Relaxed surfaces of Ni4B3 (C2/c)

Miller indices refer to the conventional cell with roughly a = 6.4 Å, b = 4.8 Å, c = 7.8 Å, beta = 103.3°. A slab's termination, or an adsorbate's site, needn't be the most stable one. Unless it was free, the lattice is the bulk crystal's, which may come from another functional.

A (11-2) slab with H added as an adsorbate (36 B, 1 H and 48 Ni atoms), relaxed in r2SCAN with the first 42 atoms held:
85
Lattice="7.9562 0 0 -0.7773 10.1745 0 0 0 22.9424" pbc="T T F"
Ni 1.942 4.506 5.936
Ni 5.921 4.506 5.936
Ni -0.051 3.124 6.597
Ni 3.927 3.124 6.597
Ni 0.035 5.934 6.55
Ni 4.013 5.934 6.55
B 1.012 7.703 6.748
B 4.99 7.703 6.748
B 2.043 6.272 6.857
B 6.021 6.272 6.857
B 1.968 2.882 7.037
B 5.946 2.882 7.037
Ni 3.001 8.087 7.009
Ni 6.979 8.087 7.009
B 2.93 1.448 7.565
B 6.908 1.448 7.565
B 2.975 4.573 7.569
B 6.953 4.573 7.569
Ni 1.061 9.432 7.835
Ni 5.039 9.432 7.835
B 3.015 10.043 7.848
B 6.993 10.043 7.848
Ni 0.927 1.551 8.131
Ni 4.905 1.551 8.131
Ni 1.002 4.433 8.401
Ni 4.98 4.433 8.401
Ni 0.934 7.109 8.684
Ni 4.912 7.109 8.684
Ni 2.95 3.038 8.957
Ni 6.928 3.038 8.957
Ni 2.93 5.645 9.314
Ni 6.908 5.645 9.314
Ni 2.984 8.563 9.372
Ni 6.962 8.563 9.372
B 0.856 0.104 9.547
B 4.835 0.104 9.547
Ni 2.826 0.684 9.67
Ni 6.804 0.684 9.67
B 0.919 5.588 10.023
B 4.897 5.588 10.023
B 1.046 8.738 10.032
B 5.024 8.738 10.032
B 1.835 3.976 10.415
B 5.824 3.982 10.41
B 1.955 7.113 10.43
B 5.942 7.132 10.41
Ni 4.813 1.847 10.786
Ni 0.836 1.868 10.768
B 2.807 2.43 10.9
B 6.782 2.438 10.897
Ni 3.886 4.145 11.06
Ni -0.101 4.159 11.086
Ni -0.046 7.09 11.106
Ni 3.921 7.057 11.133
Ni -0.094 9.696 11.471
Ni 3.91 9.67 11.501
Ni 1.962 5.587 11.768
Ni 5.938 5.621 11.754
Ni 1.874 8.337 11.992
Ni 5.853 8.252 12.056
Ni 2.739 0.973 12.324
Ni 6.7 0.997 12.326
B -0.137 2.674 12.597
B 3.854 2.668 12.597
Ni 1.826 3.269 12.621
Ni 5.804 3.3 12.604
B -0.093 8.163 12.844
B 0.724 1.102 12.868
B 4.697 1.081 12.891
B 3.902 8.112 12.852
Ni 3.865 4.659 13.405
B 0.897 9.833 13.386
B 4.889 9.831 13.411
Ni -0.126 4.606 13.481
B 4.83 6.486 13.471
B 1.891 4.979 13.714
B 5.848 5.037 13.685
Ni 6.911 9.585 13.837
Ni 6.865 6.791 13.908
Ni 2.922 9.538 13.876
B 0.835 6.3 13.982
Ni 2.831 6.793 13.957
Ni 0.912 8.19 14.522
Ni 4.934 8.206 14.505
H 2.531 8.304 14.975

A (11-2) slab with H added as an adsorbate (36 B, 1 H and 48 Ni atoms), relaxed in r2SCAN with the first 42 atoms held:
85
Lattice="7.9562 0 0 -0.7773 10.1745 0 0 0 22.9424" pbc="T T F"
Ni 1.942 4.506 5.936
Ni 5.921 4.506 5.936
Ni -0.051 3.124 6.597
Ni 3.927 3.124 6.597
Ni 0.035 5.934 6.55
Ni 4.013 5.934 6.55
B 1.012 7.703 6.748
B 4.99 7.703 6.748
B 2.043 6.272 6.857
B 6.021 6.272 6.857
B 1.968 2.882 7.037
B 5.946 2.882 7.037
Ni 3.001 8.087 7.009
Ni 6.979 8.087 7.009
B 2.93 1.448 7.565
B 6.908 1.448 7.565
B 2.975 4.573 7.569
B 6.953 4.573 7.569
Ni 1.061 9.432 7.835
Ni 5.039 9.432 7.835
B 3.015 10.043 7.848
B 6.993 10.043 7.848
Ni 0.927 1.551 8.131
Ni 4.905 1.551 8.131
Ni 1.002 4.433 8.401
Ni 4.98 4.433 8.401
Ni 0.934 7.109 8.684
Ni 4.912 7.109 8.684
Ni 2.95 3.038 8.957
Ni 6.928 3.038 8.957
Ni 2.93 5.645 9.314
Ni 6.908 5.645 9.314
Ni 2.984 8.563 9.372
Ni 6.962 8.563 9.372
B 0.856 0.104 9.547
B 4.835 0.104 9.547
Ni 2.826 0.684 9.67
Ni 6.804 0.684 9.67
B 0.919 5.588 10.023
B 4.897 5.588 10.023
B 1.046 8.738 10.032
B 5.024 8.738 10.032
B 1.848 3.985 10.408
B 5.813 3.974 10.41
B 1.963 7.143 10.422
B 5.929 7.12 10.437
Ni 0.834 1.847 10.777
Ni 4.813 1.858 10.77
B 2.807 2.44 10.887
B 6.783 2.43 10.897
Ni -0.091 4.144 11.054
Ni 3.88 4.157 11.086
Ni -0.057 7.056 11.127
Ni 3.929 7.096 11.112
Ni -0.051 9.667 11.506
Ni 3.887 9.68 11.479
Ni 1.965 5.616 11.755
Ni 5.938 5.574 11.755
Ni 5.859 8.321 12.029
Ni 1.855 8.215 12.127
Ni 2.739 0.995 12.3
Ni 6.734 0.966 12.311
B -0.129 2.673 12.588
B 3.844 2.67 12.603
Ni 1.829 3.286 12.596
Ni 5.799 3.261 12.619
B 0.747 1.11 12.856
B 4.715 1.096 12.864
B -0.129 8.105 12.852
B 3.871 8.15 12.865
Ni -0.102 4.628 13.405
B 0.934 9.841 13.378
B 4.903 9.835 13.393
Ni 3.837 4.598 13.487
B 0.845 6.492 13.457
B 1.86 5.03 13.685
B 5.86 4.964 13.705
Ni 2.947 9.604 13.841
Ni 6.797 6.737 13.889
Ni 2.862 6.783 13.948
Ni 6.927 9.583 13.897
B 4.804 6.277 14.032
Ni 4.9 8.183 14.483
Ni 0.883 8.251 14.533
H -0.424 8.93 15.253

A (11-2) slab (36 B and 48 Ni atoms), relaxed in r2SCAN with the first 42 atoms held:
84
Lattice="7.9562 0 0 -0.7773 10.1745 0 0 0 22.9424" pbc="T T F"
Ni 1.942 4.506 5.936
Ni 5.921 4.506 5.936
Ni -0.051 3.124 6.597
Ni 3.927 3.124 6.597
Ni 0.035 5.934 6.55
Ni 4.013 5.934 6.55
B 1.012 7.703 6.748
B 4.99 7.703 6.748
B 2.043 6.272 6.857
B 6.021 6.272 6.857
B 1.968 2.882 7.037
B 5.946 2.882 7.037
Ni 3.001 8.087 7.009
Ni 6.979 8.087 7.009
B 2.93 1.448 7.565
B 6.908 1.448 7.565
B 2.975 4.573 7.569
B 6.953 4.573 7.569
Ni 1.061 9.432 7.835
Ni 5.039 9.432 7.835
B 3.015 10.043 7.848
B 6.993 10.043 7.848
Ni 0.927 1.551 8.131
Ni 4.905 1.551 8.131
Ni 1.002 4.433 8.401
Ni 4.98 4.433 8.401
Ni 0.934 7.109 8.684
Ni 4.912 7.109 8.684
Ni 2.95 3.038 8.957
Ni 6.928 3.038 8.957
Ni 2.93 5.645 9.314
Ni 6.908 5.645 9.314
Ni 2.984 8.563 9.372
Ni 6.962 8.563 9.372
B 0.856 0.104 9.547
B 4.835 0.104 9.547
Ni 2.826 0.684 9.67
Ni 6.804 0.684 9.67
B 0.919 5.588 10.023
B 4.897 5.588 10.023
B 1.046 8.738 10.032
B 5.024 8.738 10.032
B 1.832 3.979 10.411
B 5.823 3.981 10.41
B 1.954 7.119 10.438
B 5.939 7.135 10.415
Ni 0.833 1.866 10.765
Ni 4.81 1.851 10.778
B 2.802 2.436 10.895
B 6.781 2.438 10.894
Ni 3.884 4.147 11.057
Ni -0.103 4.16 11.088
Ni -0.047 7.091 11.108
Ni 3.92 7.055 11.147
Ni -0.095 9.691 11.475
Ni 3.922 9.67 11.491
Ni 1.96 5.577 11.757
Ni 5.937 5.618 11.753
Ni 1.871 8.325 12.018
Ni 5.852 8.244 12.071
Ni 2.733 0.985 12.306
Ni 6.699 0.993 12.317
B -0.142 2.669 12.595
B 3.848 2.672 12.591
Ni 1.816 3.266 12.617
Ni 5.802 3.291 12.599
B 0.725 1.098 12.866
B 4.701 1.088 12.882
B 3.86 8.132 12.887
B -0.113 8.161 12.851
Ni 3.868 4.633 13.405
B 4.815 6.497 13.444
B 0.904 9.836 13.384
B 4.881 9.832 13.415
Ni -0.135 4.597 13.489
B 1.885 4.969 13.71
B 5.833 5.035 13.68
Ni 2.915 9.583 13.849
Ni 6.91 9.598 13.844
Ni 2.82 6.756 13.904
Ni 6.854 6.774 13.923
B 0.831 6.279 14.036
Ni 0.918 8.183 14.477
Ni 4.922 8.204 14.507

A (11-2) slab with Cl added as an adsorbate (36 B, 1 Cl and 48 Ni atoms), relaxed in r2SCAN with the first 42 atoms held:
85
Lattice="7.9562 0 0 -0.7773 10.1745 0 0 0 22.9424" pbc="T T F"
Ni 1.942 4.506 5.936
Ni 5.921 4.506 5.936
Ni -0.051 3.124 6.597
Ni 3.927 3.124 6.597
Ni 0.035 5.934 6.55
Ni 4.013 5.934 6.55
B 1.012 7.703 6.748
B 4.99 7.703 6.748
B 2.043 6.272 6.857
B 6.021 6.272 6.857
B 1.968 2.882 7.037
B 5.946 2.882 7.037
Ni 3.001 8.087 7.009
Ni 6.979 8.087 7.009
B 2.93 1.448 7.565
B 6.908 1.448 7.565
B 2.975 4.573 7.569
B 6.953 4.573 7.569
Ni 1.061 9.432 7.835
Ni 5.039 9.432 7.835
B 3.015 10.043 7.848
B 6.993 10.043 7.848
Ni 0.927 1.551 8.131
Ni 4.905 1.551 8.131
Ni 1.002 4.433 8.401
Ni 4.98 4.433 8.401
Ni 0.934 7.109 8.684
Ni 4.912 7.109 8.684
Ni 2.95 3.038 8.957
Ni 6.928 3.038 8.957
Ni 2.93 5.645 9.314
Ni 6.908 5.645 9.314
Ni 2.984 8.563 9.372
Ni 6.962 8.563 9.372
B 0.856 0.104 9.547
B 4.835 0.104 9.547
Ni 2.826 0.684 9.67
Ni 6.804 0.684 9.67
B 0.919 5.588 10.023
B 4.897 5.588 10.023
B 1.046 8.738 10.032
B 5.024 8.738 10.032
B 1.837 3.979 10.408
B 5.818 3.981 10.406
B 1.959 7.13 10.416
B 5.948 7.143 10.425
Ni 0.828 1.847 10.776
Ni 4.808 1.847 10.779
B 2.797 2.438 10.892
B 6.778 2.439 10.89
Ni -0.101 4.15 11.065
Ni 3.878 4.151 11.061
Ni -0.045 7.074 11.148
Ni 3.931 7.064 11.122
Ni -0.094 9.654 11.483
Ni 3.913 9.671 11.509
Ni 1.941 5.607 11.76
Ni 5.937 5.613 11.759
Ni 5.834 8.223 12.13
Ni 1.892 8.282 12.057
Ni 2.731 0.983 12.299
Ni 6.723 0.991 12.306
B -0.131 2.676 12.597
B 3.841 2.677 12.587
Ni 1.818 3.283 12.609
Ni 5.802 3.284 12.603
B 3.879 8.128 12.844
B 0.732 1.087 12.867
B 4.721 1.115 12.863
B -0.052 8.142 12.932
B 0.899 9.799 13.341
Ni -0.135 4.638 13.429
Ni 3.871 4.622 13.423
B 4.83 6.487 13.438
B 4.928 9.832 13.376
B 0.825 6.47 13.517
B 1.846 5.001 13.693
B 5.838 5.024 13.695
Ni 2.838 6.735 13.844
Ni 6.816 6.8 13.941
Ni 6.909 9.587 13.864
Ni 2.967 9.664 13.862
Ni 1.029 8.227 14.569
Ni 4.835 8.215 14.565
Cl 2.896 8.6 15.948

A (11-2) slab (36 B and 48 Ni atoms), relaxed in r2SCAN with the first 42 atoms held:
84
Lattice="7.9562 0 0 -0.7773 10.1745 0 0 0 22.9424" pbc="T T F"
Ni 1.942 4.506 5.936
Ni 5.921 4.506 5.936
Ni -0.051 3.124 6.597
Ni 3.927 3.124 6.597
Ni 0.035 5.934 6.55
Ni 4.013 5.934 6.55
B 1.012 7.703 6.748
B 4.99 7.703 6.748
B 2.043 6.272 6.857
B 6.021 6.272 6.857
B 1.968 2.882 7.037
B 5.946 2.882 7.037
Ni 3.001 8.087 7.009
Ni 6.979 8.087 7.009
B 2.93 1.448 7.565
B 6.908 1.448 7.565
B 2.975 4.573 7.569
B 6.953 4.573 7.569
Ni 1.061 9.432 7.835
Ni 5.039 9.432 7.835
B 3.015 10.043 7.848
B 6.993 10.043 7.848
Ni 0.927 1.551 8.131
Ni 4.905 1.551 8.131
Ni 1.002 4.433 8.401
Ni 4.98 4.433 8.401
Ni 0.934 7.109 8.684
Ni 4.912 7.109 8.684
Ni 2.95 3.038 8.957
Ni 6.928 3.038 8.957
Ni 2.93 5.645 9.314
Ni 6.908 5.645 9.314
Ni 2.984 8.563 9.372
Ni 6.962 8.563 9.372
B 0.856 0.104 9.547
B 4.835 0.104 9.547
Ni 2.826 0.684 9.67
Ni 6.804 0.684 9.67
B 0.919 5.588 10.023
B 4.897 5.588 10.023
B 1.046 8.738 10.032
B 5.024 8.738 10.032
B 1.835 3.978 10.41
B 5.813 3.979 10.41
B 1.962 7.129 10.418
B 5.94 7.128 10.419
Ni 0.831 1.858 10.774
Ni 4.809 1.858 10.774
B 2.801 2.438 10.896
B 6.779 2.439 10.896
Ni -0.103 4.155 11.07
Ni 3.875 4.155 11.071
Ni -0.049 7.068 11.131
Ni 3.93 7.071 11.129
Ni -0.069 9.68 11.487
Ni 3.906 9.68 11.486
Ni 1.948 5.61 11.759
Ni 5.925 5.608 11.76
Ni 1.878 8.28 12.042
Ni 5.855 8.285 12.039
Ni 2.729 0.993 12.315
Ni 6.707 0.992 12.312
B -0.135 2.674 12.595
B 3.842 2.675 12.594
Ni 1.818 3.286 12.608
Ni 5.796 3.284 12.61
B 0.725 1.093 12.88
B 4.704 1.095 12.877
B -0.099 8.148 12.872
B 3.88 8.146 12.871
Ni -0.123 4.63 13.434
Ni 3.855 4.628 13.437
B 0.911 9.834 13.408
B 4.889 9.835 13.406
B 0.838 6.457 13.542
B 4.816 6.447 13.571
B 1.863 5.016 13.694
B 5.843 5.014 13.696
Ni 2.931 9.59 13.845
Ni 6.908 9.591 13.845
Ni 2.845 6.784 13.891
Ni 6.821 6.785 13.889
Ni 0.936 8.206 14.505
Ni 4.914 8.208 14.504
